Relaxed structures: R-3m Bi4Se3(0001) on R-3c InF3(01-12)

7 cells of Bi4Se3(0001) on 4 of InF3(01-12), with [5-4-10] along [01-1-1]; the film is strained by +3.8% and +1.6% in the plane and −4.4% along its normal. The learned potential PET-MAD placed the film on the substrate, for up to three pairs of terminations. DFT then relaxed up to 6 Å on each side of the interface, with the rest of the substrate held and the rest of the film rigid, and the same atoms of each slab alone.

The interface (28 Bi, 120 F, 40 In and 21 Se atoms), relaxed in r2SCAN+rVV10:
209
Lattice="0 11.4923 0 -10.1654 -5.7461 0 0 0 44.8" pbc="T T F"
F -8.516 -0.284 6.712
F -3.433 -0.284 6.712
F -8.516 5.462 6.712
F -3.433 5.462 6.712
F -6.616 -2.231 7.883
F -6.616 3.515 7.883
F -1.533 3.515 7.883
F -1.533 9.261 7.883
F -5.899 0.676 7.973
F -0.817 0.676 7.973
F -5.899 6.422 7.973
F -0.817 6.422 7.973
In -7.623 -0.443 8.436
In -2.54 -0.443 8.436
In -7.623 5.303 8.436
In -2.54 5.303 8.436
In -5.114 2.406 8.684
In -0.031 2.406 8.684
In -5.114 8.152 8.684
In -0.031 8.152 8.684
F -8.46 -4.334 9.091
F -8.46 1.412 9.091
F -3.377 1.412 9.091
F -3.377 7.158 9.091
F -9.242 -1.615 9.163
F -4.16 -1.615 9.163
F -9.242 4.131 9.163
F -4.16 4.131 9.163
F -6.916 -0.707 10.403
F -1.833 -0.707 10.403
F -6.916 5.039 10.403
F -1.833 5.039 10.403
F -5.972 2.148 10.528
F -0.889 2.148 10.528
F -5.972 7.894 10.528
F -0.889 7.894 10.528
F -8.513 -2.78 11.766
F -9.293 0.094 11.762
F -4.21 0.094 11.762
F -8.513 2.966 11.766
F -3.43 2.966 11.766
F -9.293 5.84 11.762
F -4.21 5.84 11.762
F -3.43 8.713 11.766
In -7.624 -0.998 12.367
In -2.541 -0.998 12.367
In -5.083 1.875 12.367
In 0 1.875 12.367
In -7.624 4.749 12.367
In -2.541 4.749 12.367
In -5.083 7.622 12.367
In 0 7.622 12.367
F -5.951 -2.078 12.967
F -6.756 0.795 12.967
F -1.673 0.795 12.967
F -5.951 3.668 12.967
F -0.868 3.668 12.967
F -6.756 6.541 12.967
F -1.673 6.541 12.967
F -0.868 9.414 12.967
F -9.36 -4.183 14.259
F -8.43 -1.31 14.259
F -3.347 -1.31 14.259
F -9.36 1.563 14.259
F -4.277 1.563 14.259
F -8.43 4.436 14.259
F -3.347 4.436 14.259
F -4.277 7.309 14.259
F -6.756 -3.416 15.551
F -5.951 -0.542 15.551
F -6.756 2.33 15.551
F -1.673 2.33 15.551
F -5.951 5.204 15.551
F -0.868 5.204 15.551
F -1.673 8.077 15.551
F -0.868 10.95 15.551
In -7.624 -1.623 16.151
In -5.083 1.25 16.151
In 0 1.25 16.151
In -7.624 4.123 16.151
In -2.541 4.123 16.151
In -5.083 6.996 16.151
In 0 6.996 16.151
In -2.541 9.87 16.151
F -9.297 -2.703 16.751
F -8.492 0.17 16.751
F -3.409 0.17 16.751
F -9.297 3.043 16.751
F -4.215 3.043 16.751
F -8.492 5.916 16.751
F -3.409 5.916 16.751
F -4.215 8.789 16.751
F -6.819 -1.935 18.044
F -5.888 0.938 18.044
F -0.806 0.938 18.044
F -6.819 3.811 18.044
F -1.736 3.811 18.044
F -5.888 6.684 18.044
F -0.806 6.684 18.044
F -1.736 9.557 18.044
F -8.492 -4.041 19.336
F -9.297 -1.168 19.336
F -4.215 -1.168 19.336
F -8.492 1.705 19.336
F -3.409 1.705 19.336
F -9.297 4.579 19.336
F -4.215 4.579 19.336
F -3.409 7.451 19.336
In -7.627 -2.25 19.92
In -7.626 3.493 19.928
In -2.548 3.492 19.927
In -5.08 6.367 19.9
In -2.54 9.244 19.926
In -10.163 -5.124 19.962
In -5.081 0.618 19.962
In 0 6.36 19.951
F -5.993 -3.375 20.543
F -6.794 -0.447 20.475
F -1.706 -0.439 20.476
F -5.955 2.42 20.518
F -0.897 2.404 20.533
F -6.729 5.269 20.548
F -1.702 5.29 20.492
F -0.885 8.147 20.53
F -8.519 -2.63 21.758
F -8.424 3.216 21.826
F -3.428 3.21 21.802
F -4.267 6.059 21.781
F -3.386 8.87 21.788
F -9.572 0.271 21.911
F -4.45 0.278 21.913
F -9.505 6.072 21.922
F -0.984 9.766 22.946
F -6.07 -1.831 22.967
F -6.899 1.035 22.999
F -1.822 1.017 23.108
F -1.005 3.881 23.133
F -6.862 6.711 23.21
F -6.053 3.994 23.302
F -1.853 6.716 23.276
In -7.73 -2.917 23.633
In -5.094 5.767 23.619
In -7.734 2.792 23.729
In -2.706 2.794 23.694
In -2.584 8.635 23.675
In -5.339 -0.074 23.822
In -0.182 -0.034 23.837
In -0.164 5.638 23.849
F -8.512 -1.064 24.226
F -3.593 -1.137 24.34
F -9.44 1.722 24.295
F -4.39 1.737 24.298
F -3.519 4.665 24.337
F -4.311 7.539 24.295
F -9.382 -3.988 24.356
F -8.689 4.559 24.413
F -6.852 -2.905 25.441
F -1.539 8.671 25.391
F -6.876 2.294 25.493
F -2.001 2.615 25.575
Bi -1.562 0.055 26.808
Bi -6.085 -0.595 26.855
Bi -0.398 4.484 26.881
Bi -4.787 3.596 27.067
Bi -7.391 6.569 27.088
Bi -9.084 2.786 27.189
Bi -3.233 7.558 27.258
Bi -9.912 -3.88 28.402
Bi -4.025 1.008 28.402
Bi -8.485 0.202 28.573
Bi -5.689 -3.042 28.732
Bi -2.715 5.032 28.804
Bi -1.312 9.261 28.864
Bi -7.073 4.197 28.98
Se -6.541 1.743 31.24
Se -2.21 2.581 31.243
Se -5.107 5.909 31.243
Se -0.738 6.713 31.234
Se -8.045 -2.329 31.252
Se -3.694 -1.488 31.262
Se -9.495 5.101 31.255
Bi -6.089 -0.693 32.707
Bi -1.732 0.128 32.707
Bi -8.993 2.591 32.707
Bi -4.636 3.412 32.707
Bi -0.28 4.232 32.707
Bi -7.541 6.695 32.707
Bi -3.184 7.516 32.707
Se -9.951 -3.992 34.467
Se -8.499 0.112 34.467
Se -4.143 0.933 34.467
Se -7.047 4.216 34.467
Se -2.69 5.037 34.467
Se -5.595 8.321 34.467
Se -1.238 9.142 34.467
Bi -8.006 -2.364 36.309
Bi -3.649 -1.543 36.309
Bi -6.554 1.741 36.309
Bi -2.197 2.562 36.309
Bi -9.458 5.024 36.309
Bi -5.101 5.845 36.309
Bi -0.745 6.666 36.309
Se -6.063 -0.732 37.701
Se -1.707 0.089 37.701
Se -8.968 2.551 37.701
Se -4.611 3.372 37.701
Se -0.254 4.193 37.701
Se -7.515 6.656 37.701
Se -3.159 7.477 37.701

The strained slab of R-3m Bi4Se3(0001) alone (28 Bi and 21 Se atoms), relaxed in r2SCAN+rVV10:
49
Lattice="0 11.4923 0 -10.1654 -5.7461 0 0 0 24" pbc="T T F"
Bi -6.306 -0.785 6.735
Bi -1.949 0.036 6.735
Bi -9.21 2.498 6.735
Bi -4.853 3.319 6.735
Bi -0.497 4.14 6.735
Bi -7.758 6.603 6.735
Bi -3.401 7.424 6.735
Bi -5.813 -3.262 8.406
Bi -8.717 0.022 8.406
Bi -4.361 0.843 8.406
Bi -0.004 1.663 8.406
Bi -7.265 4.126 8.406
Bi -2.909 4.947 8.406
Bi -1.456 9.052 8.406
Se -8.203 -2.472 10.832
Se -3.847 -1.651 10.832
Se -6.751 1.633 10.832
Se -2.395 2.454 10.832
Se -9.656 4.916 10.832
Se -5.299 5.737 10.832
Se -0.942 6.558 10.832
Bi -6.27 -0.838 12.293
Bi -1.913 -0.017 12.293
Bi -9.174 2.446 12.293
Bi -4.817 3.267 12.293
Bi -0.461 4.088 12.293
Bi -7.722 6.55 12.293
Bi -3.365 7.371 12.293
Se -10.132 -4.137 14.053
Se -8.68 -0.033 14.053
Se -4.324 0.788 14.053
Se -7.228 4.072 14.053
Se -2.871 4.893 14.053
Se -5.776 8.176 14.053
Se -1.419 8.997 14.053
Bi -8.187 -2.508 15.895
Bi -3.83 -1.687 15.895
Bi -6.735 1.596 15.895
Bi -2.378 2.417 15.895
Bi -9.639 4.88 15.895
Bi -5.282 5.701 15.895
Bi -0.926 6.521 15.895
Se -6.244 -0.877 17.287
Se -1.887 -0.056 17.287
Se -9.149 2.407 17.287
Se -4.792 3.228 17.287
Se -0.435 4.048 17.287
Se -7.696 6.511 17.287
Se -3.34 7.332 17.287

The interface (28 Bi, 120 F, 40 In and 21 Se atoms), relaxed in r2SCAN+rVV10:
209
Lattice="0 11.4923 0 -10.1654 -5.7461 0 0 0 44.8" pbc="T T F"
F -8.516 -0.284 7.042
F -3.433 -0.284 7.042
F -8.516 5.462 7.042
F -3.433 5.462 7.042
F -6.616 -2.231 8.213
F -6.616 3.515 8.213
F -1.533 3.515 8.213
F -1.533 9.261 8.213
F -5.899 0.676 8.302
F -0.817 0.676 8.302
F -5.899 6.422 8.302
F -0.817 6.422 8.302
In -7.623 -0.443 8.766
In -2.54 -0.443 8.766
In -7.623 5.303 8.766
In -2.54 5.303 8.766
In -5.114 2.406 9.013
In -0.031 2.406 9.013
In -5.114 8.152 9.013
In -0.031 8.152 9.013
F -8.46 -4.334 9.421
F -8.46 1.412 9.421
F -3.377 1.412 9.421
F -3.377 7.158 9.421
F -9.242 -1.615 9.492
F -4.16 -1.615 9.492
F -9.242 4.131 9.492
F -4.16 4.131 9.492
F -6.916 -0.707 10.733
F -1.833 -0.707 10.733
F -6.916 5.039 10.733
F -1.833 5.039 10.733
F -5.972 2.148 10.857
F -0.889 2.148 10.857
F -5.972 7.894 10.857
F -0.889 7.894 10.857
F -8.513 -2.78 12.096
F -9.293 0.094 12.091
F -4.21 0.094 12.091
F -8.513 2.966 12.096
F -3.43 2.966 12.096
F -9.293 5.84 12.091
F -4.21 5.84 12.091
F -3.43 8.713 12.096
In -7.624 -0.998 12.696
In -2.541 -0.998 12.696
In -5.083 1.875 12.696
In 0 1.875 12.696
In -7.624 4.749 12.696
In -2.541 4.749 12.696
In -5.083 7.622 12.696
In 0 7.622 12.696
F -5.951 -2.078 13.296
F -6.756 0.795 13.296
F -1.673 0.795 13.296
F -5.951 3.668 13.296
F -0.868 3.668 13.296
F -6.756 6.541 13.296
F -1.673 6.541 13.296
F -0.868 9.414 13.296
F -9.36 -4.183 14.589
F -8.43 -1.31 14.589
F -3.347 -1.31 14.589
F -9.36 1.563 14.589
F -4.277 1.563 14.589
F -8.43 4.436 14.589
F -3.347 4.436 14.589
F -4.277 7.309 14.589
F -6.756 -3.416 15.881
F -5.951 -0.542 15.881
F -6.756 2.33 15.881
F -1.673 2.33 15.881
F -5.951 5.204 15.881
F -0.868 5.204 15.881
F -1.673 8.077 15.881
F -0.868 10.95 15.881
In -7.624 -1.623 16.481
In -5.083 1.25 16.481
In 0 1.25 16.481
In -7.624 4.123 16.481
In -2.541 4.123 16.481
In -5.083 6.996 16.481
In 0 6.996 16.481
In -2.541 9.87 16.481
F -9.297 -2.703 17.081
F -8.492 0.17 17.081
F -3.409 0.17 17.081
F -9.297 3.043 17.081
F -4.215 3.043 17.081
F -8.492 5.916 17.081
F -3.409 5.916 17.081
F -4.215 8.789 17.081
F -6.819 -1.935 18.373
F -5.888 0.938 18.373
F -0.806 0.938 18.373
F -6.819 3.811 18.373
F -1.736 3.811 18.373
F -5.888 6.684 18.373
F -0.806 6.684 18.373
F -1.736 9.557 18.373
F -8.492 -4.041 19.665
F -9.297 -1.168 19.665
F -4.215 -1.168 19.665
F -8.492 1.705 19.665
F -3.409 1.705 19.665
F -9.297 4.579 19.665
F -4.215 4.579 19.665
F -3.409 7.451 19.665
In -7.611 3.493 20.227
In -2.538 9.239 20.235
In -7.627 -2.25 20.257
In -10.161 0.617 20.274
In -5.081 0.611 20.277
In 0.001 0.623 20.279
In -2.544 3.502 20.256
In -5.085 6.385 20.253
F -5.871 -3.237 20.717
F -6.778 -0.442 20.84
F -1.699 -0.443 20.812
F -0.86 2.436 20.827
F -6.755 5.285 20.797
F -1.677 5.293 20.84
F -5.957 2.4 20.886
F -0.895 8.133 20.892
F -8.438 3.205 22.082
F -4.286 6.047 22.131
F -3.338 8.942 22.113
F -9.503 -5.34 22.245
F -8.389 -2.431 22.184
F -9.53 0.228 22.232
F -3.254 3.32 22.201
F -4.457 0.276 22.25
F -6.772 7.03 22.824
F -0.949 9.901 23.326
F -6.143 4.203 23.442
F -1.702 1.337 23.465
F -6.948 1.008 23.576
F -1.733 6.77 23.751
In -5.313 6.016 23.939
In -7.626 -2.985 24.043
F -5.977 -1.75 23.951
In -7.669 2.944 23.972
In -2.49 8.701 23.973
In -10.088 0.116 24.231
In -5.142 0.124 24.222
In -0.16 0.112 24.165
In -2.787 3.001 24.186
F -1.038 4.105 24.18
F -9.524 2.102 24.283
F -4.678 2.149 24.316
F -4.224 7.704 24.386
F -3.379 -0.972 24.585
F -8.575 4.75 24.593
F -9.377 -3.858 24.666
F -8.507 -1.146 24.66
F -3.818 4.777 24.733
F -6.586 7.075 25.276
F -2.643 1.632 25.797
F -1.55 8.72 25.817
F -7.223 2.362 25.889
Se -0.494 -0.216 26.91
Se -5.206 0.254 26.983
Se -9.712 0.889 26.983
Se -6.345 4.782 27.192
Se -8.02 -2.74 27.256
Se -2.182 4.043 27.298
Se -3.918 7.668 27.268
Bi -2.589 1.361 28.058
Bi -1.398 8.497 28.113
Bi -7.008 2.233 28.214
Bi -8.438 6.259 28.527
Bi -5.63 -2.008 28.664
Bi -9.947 -1.207 28.713
Bi -4.17 5.387 28.814
Se -4.8 2.696 30.171
Se -8.952 3.664 30.22
Se -3.142 -1.202 30.267
Se -7.518 -0.297 30.347
Se -0.416 1.936 30.277
Se -1.651 6.383 30.337
Se -6.172 7.06 30.429
Bi -8.05 -2.853 32.084
Bi -0.789 -0.391 32.084
Bi -5.146 0.43 32.084
Bi -9.502 1.251 32.084
Bi -2.241 3.714 32.084
Bi -6.598 4.534 32.084
Bi -3.693 7.818 32.084
Se -5.64 -2.05 33.528
Se -9.997 -1.229 33.528
Se -2.736 1.233 33.528
Se -7.092 2.054 33.528
Se -4.188 5.338 33.528
Se -8.545 6.159 33.528
Se -1.284 8.621 33.528
Bi -3.232 -1.254 35.975
Bi -7.588 -0.434 35.975
Bi -0.327 2.029 35.975
Bi -4.684 2.85 35.975
Bi -9.04 3.671 35.975
Bi -1.779 6.133 35.975
Bi -6.136 6.954 35.975
Bi -8.084 -2.912 37.659
Bi -0.823 -0.449 37.659
Bi -5.179 0.372 37.659
Bi -9.536 1.192 37.659
Bi -2.275 3.655 37.659
Bi -6.631 4.476 37.659
Bi -3.727 7.76 37.659

The strained slab of R-3m Bi4Se3(0001) alone (28 Bi and 21 Se atoms), relaxed in r2SCAN+rVV10:
49
Lattice="0 11.4923 0 -10.1654 -5.7461 0 0 0 24" pbc="T T F"
Se -8.024 -2.726 6.716
Se -0.763 -0.264 6.716
Se -5.119 0.557 6.716
Se -9.476 1.378 6.716
Se -2.215 3.841 6.716
Se -6.572 4.662 6.716
Se -3.667 7.945 6.716
Bi -5.609 -1.912 8.107
Bi -9.965 -1.091 8.107
Bi -2.704 1.371 8.107
Bi -7.061 2.192 8.107
Bi -4.156 5.476 8.107
Bi -8.513 6.297 8.107
Bi -1.252 8.759 8.107
Se -3.202 -1.112 9.949
Se -7.559 -0.291 9.949
Se -0.298 2.172 9.949
Se -4.654 2.993 9.949
Se -9.011 3.814 9.949
Se -1.75 6.276 9.949
Se -6.107 7.097 9.949
Bi -8.053 -2.765 11.709
Bi -0.791 -0.303 11.709
Bi -5.148 0.518 11.709
Bi -9.505 1.339 11.709
Bi -2.244 3.802 11.709
Bi -6.6 4.623 11.709
Bi -3.696 7.906 11.709
Se -5.643 -1.962 13.152
Se -9.999 -1.141 13.152
Se -2.738 1.322 13.152
Se -7.095 2.143 13.152
Se -4.191 5.426 13.152
Se -8.547 6.247 13.152
Se -1.286 8.71 13.152
Bi -3.234 -1.166 15.599
Bi -7.591 -0.345 15.599
Bi -0.33 2.117 15.599
Bi -4.686 2.938 15.599
Bi -9.043 3.759 15.599
Bi -1.782 6.222 15.599
Bi -6.138 7.042 15.599
Bi -8.086 -2.824 17.284
Bi -0.825 -0.361 17.284
Bi -5.182 0.46 17.284
Bi -9.538 1.281 17.284
Bi -2.277 3.743 17.284
Bi -6.634 4.564 17.284
Bi -3.73 7.848 17.284
